Relaxed crystal structures

Ag2SnSe2S (Cmc21), relaxed in HSE06+D3:
{"group": "Cmc2_1", "cell": {"a": 12.414, "b": 7.269, "c": 6.763}, "sites": [["Ag", "8b", 0.1479, 0.1584, 0], ["Sn", "4a", 0, 0.3334, 0.4796], ["Se", "8b", 0.1691, 0.1802, 0.3814], ["S", "4a", 0, 0.3519, 0.8471]]}

Na2SiO3 (Cmc21), relaxed in HSE06+D3:
{"group": "Cmc2_1", "cell": {"a": 10.398, "b": 6.001, "c": 4.739}, "sites": [["Na", "8b", 0.1661, 0.1606, 0], ["Si", "4a", 0, 0.3412, 0.4604], ["O", "4a", 0, 0.4113, 0.1184], ["O", "8b", 0.1307, 0.2105, 0.5188]]}

NaSi2N3 (Cmc21), relaxed in HSE06+D3:
{"group": "Cmc2_1", "cell": {"a": 9.388, "b": 5.439, "c": 4.826}, "sites": [["Na", "4a", 0, 0.163, 0], ["Si", "8b", 0.1705, 0.3455, 0.4722], ["N", "4a", 0, 0.2703, 0.5174], ["N", "8b", 0.2181, 0.3741, 0.1235]]}

NaGeSiN3 (Cm), relaxed in HSE06+D3:
{"group": "Cm", "cell": {"a": 5.579, "b": 9.589, "c": 4.948, "beta": 90.16}, "sites": [["Na", "2a", 0.163, 0, 0], ["Na", "2a", 0.8378, 0, 0.4954], ["Ge", "4b", 0.3567, 0.1702, 0.4677], ["Si", "4b", 0.6668, 0.1683, 0.9709], ["N", "2a", 0.2406, 0, 0.5187], ["N", "2a", 0.7243, 0, 0.0323], ["N", "4b", 0.3915, 0.2231, 0.1078], ["N", "4b", 0.6484, 0.206, 0.6279]]}

Li2PO2N (Cmc21), relaxed in HSE06+D3:
{"group": "Cmc2_1", "cell": {"a": 8.881, "b": 5.307, "c": 4.646}, "sites": [["Li", "8b", 0.1668, 0.1586, 0], ["P", "4a", 0, 0.3434, 0.4978], ["O", "8b", 0.1411, 0.1911, 0.414], ["N", "4a", 0, 0.3826, 0.8444]]}

Mg2PN3 (Cmc21), relaxed in HSE06+D3:
{"group": "Cmc2_1", "cell": {"a": 9.634, "b": 5.604, "c": 4.633}, "sites": [["Mg", "8b", 0.1636, 0.1659, 0], ["P", "4a", 0, 0.3377, 0.4745], ["N", "4a", 0, 0.3897, 0.1181], ["N", "8b", 0.1409, 0.1962, 0.5461]]}
